Relaxed structures: P63/mmc Re(0001) on R-3 CaMgC2O6(10-11)

8 cells of Re(0001) on 2 of CaMgC2O6(10-11), with [1-100] along [1-210]; the film is strained by +0.7% and −1.1% in the plane and +0.2% along its normal. The learned potential PET-MAD placed the film on the substrate, for up to three pairs of terminations. DFT then relaxed up to 6 Å on each side of the interface, with the rest of the substrate held and the rest of the film rigid, and the same atoms of each slab alone.

The interface (C20Ca10Mg10O60Re48), relaxed in r2SCAN+rVV10:
148
Lattice="4.7992 0 0 0 10.8837 0 0 0 48" pbc="T T F"
O 4.601 6.489 7.376
Ca 2.394 5.695 7.695
O 1.514 3.619 7.761
O 3.517 2.691 8.165
C 0.131 7.304 8.305
C 2.294 2.821 8.437
O 1.379 7.641 8.39
O 4.086 7.708 9.189
Mg 0.091 3.424 9.41
O 1.741 2.249 9.458
Mg 2.429 8.933 9.546
O 0.888 10.18 9.509
O 3.446 4.984 9.617
O 1.296 5.102 10.163
O 3.596 10.374 10.253
C 0.078 10.407 10.443
C 2.531 5.1 10.513
O 4.251 2.74 11.254
O 1.898 8.053 11.29
Ca 2.422 1.189 11.379
Ca 4.796 6.663 11.406
O 0.504 10.729 11.63
O 2.881 5.322 11.711
C 4.783 2.986 12.398
C 2.4 8.382 12.43
O 1.261 2.995 12.526
O 3.675 8.405 12.562
O 4.029 3.195 13.422
O 1.63 8.637 13.422
O 3.17 0.282 13.483
Mg 2.4 4.459 13.453
O 0.77 5.724 13.483
Mg 0 9.901 13.453
O 1.119 0.507 14.338
O 3.518 5.949 14.338
C 2.4 0.529 14.487
C 0 5.97 14.487
O 1.889 3.688 15.296
O 4.288 9.13 15.296
Ca 0 2.268 15.462
Ca 2.4 7.709 15.462
O 2.91 0.847 15.628
O 0.511 6.289 15.628
C 2.4 4.006 16.437
C 0 9.448 16.437
O 3.68 4.028 16.586
O 1.281 9.47 16.586
O 1.63 4.253 17.442
O 4.029 9.695 17.442
Mg 2.4 0.076 17.472
O 0.77 1.34 17.502
Mg 0 5.518 17.472
O 3.17 6.782 17.502
O 3.518 1.565 18.357
O 1.119 7.007 18.357
C 0 1.587 18.507
C 2.4 7.029 18.507
O 4.288 4.746 19.316
O 1.889 10.188 19.316
Ca 2.4 3.326 19.481
Ca 0 8.767 19.481
O 0.511 1.905 19.647
O 2.91 7.347 19.647
C 0 5.064 20.456
C 2.4 10.506 20.456
O 1.281 5.086 20.605
O 3.68 10.528 20.605
Mg 0 1.134 21.491
O 3.17 2.398 21.521
O 4.029 5.311 21.461
Mg 2.4 6.576 21.491
O 0.77 7.84 21.521
O 1.63 10.753 21.461
O 1.132 2.634 22.382
O 3.54 8.018 22.427
C 2.406 2.635 22.523
C 0.018 8.041 22.553
O 4.352 0.26 23.322
O 1.884 5.73 23.265
Ca 4.745 4.373 23.483
Ca 2.411 9.82 23.534
O 2.942 2.919 23.657
O 0.542 8.298 23.703
C 4.796 0.563 24.509
C 2.219 5.959 24.47
O 1.278 0.574 24.697
O 3.455 5.929 24.837
O 0.78 3.245 25.311
Mg 2.458 2.037 25.422
O 1.3 6.111 25.366
O 3.996 0.789 25.453
O 2.971 8.72 25.517
Mg 4.694 7.628 25.588
C 0.183 3.251 26.457
O 3.702 3.313 26.526
C 2.454 8.234 26.594
O 1.246 8.426 26.923
Ca 2.474 5.152 27.13
O 3.262 7.448 27.269
O 0.963 3.23 27.467
Re 3.341 7.271 29.646
Re 0.958 0.468 29.748
Re 0.936 3.215 29.678
Re 0.957 8.644 29.683
Re 3.36 10.034 29.749
Re 3.343 1.832 29.766
Re 3.367 4.544 29.841
Re 0.92 5.923 29.789
Re 4.148 0.472 31.846
Re 1.75 1.837 31.826
Re 1.776 7.291 31.805
Re 4.167 8.634 31.79
Re 1.747 9.991 31.828
Re 4.184 3.186 31.856
Re 1.742 4.551 31.862
Re 4.148 5.943 31.858
Re 3.363 1.833 34.149
Re 3.363 4.556 34.147
Re 0.965 5.923 34.145
Re 0.962 8.637 34.138
Re 3.365 9.997 34.145
Re 0.967 0.471 34.152
Re 0.967 3.196 34.167
Re 3.363 7.28 34.152
Re 4.179 0.475 36.313
Re 1.78 1.836 36.313
Re 4.179 3.196 36.313
Re 1.78 4.556 36.313
Re 4.179 5.917 36.313
Re 1.78 7.277 36.313
Re 4.179 8.638 36.313
Re 1.78 9.998 36.313
Re 0.969 0.478 38.575
Re 3.368 1.838 38.575
Re 0.969 3.199 38.575
Re 3.368 4.559 38.575
Re 0.969 5.919 38.575
Re 3.368 7.28 38.575
Re 0.969 8.64 38.575
Re 3.368 10.001 38.575
Re 4.179 0.478 40.7
Re 1.779 1.838 40.7
Re 4.179 3.199 40.7
Re 1.779 4.559 40.7
Re 4.179 5.92 40.7
Re 1.779 7.28 40.7
Re 4.179 8.641 40.7
Re 1.779 10.001 40.7

The strained slab of P63/mmc Re(0001) alone (Re48), relaxed in r2SCAN+rVV10:
48
Lattice="4.7992 0 0 0 10.8837 0 0 0 24" pbc="T T F"
Re 0.991 0.445 6.536
Re 3.391 1.806 6.536
Re 0.991 3.166 6.536
Re 3.391 4.526 6.536
Re 0.991 5.887 6.536
Re 3.391 7.247 6.536
Re 0.991 8.608 6.536
Re 3.391 9.968 6.536
Re 4.195 0.445 8.627
Re 1.795 1.805 8.627
Re 4.195 3.166 8.627
Re 1.795 4.526 8.627
Re 4.195 5.887 8.627
Re 1.795 7.247 8.627
Re 4.195 8.608 8.627
Re 1.795 9.968 8.627
Re 1.005 0.445 10.943
Re 3.405 1.805 10.943
Re 1.005 3.166 10.943
Re 3.405 4.526 10.943
Re 1.005 5.887 10.943
Re 3.405 7.247 10.943
Re 1.005 8.607 10.943
Re 3.405 9.968 10.943
Re 4.224 0.445 13.108
Re 1.825 1.805 13.108
Re 4.224 3.166 13.108
Re 1.825 4.526 13.108
Re 4.224 5.886 13.108
Re 1.825 7.247 13.108
Re 4.224 8.607 13.108
Re 1.825 9.968 13.108
Re 1.014 0.447 15.371
Re 3.413 1.808 15.371
Re 1.014 3.168 15.371
Re 3.413 4.529 15.371
Re 1.014 5.889 15.371
Re 3.413 7.249 15.371
Re 1.014 8.61 15.371
Re 3.413 9.97 15.371
Re 4.224 0.448 17.495
Re 1.824 1.808 17.495
Re 4.224 3.168 17.495
Re 1.824 4.529 17.495
Re 4.224 5.889 17.495
Re 1.824 7.25 17.495
Re 4.224 8.61 17.495
Re 1.824 9.971 17.495
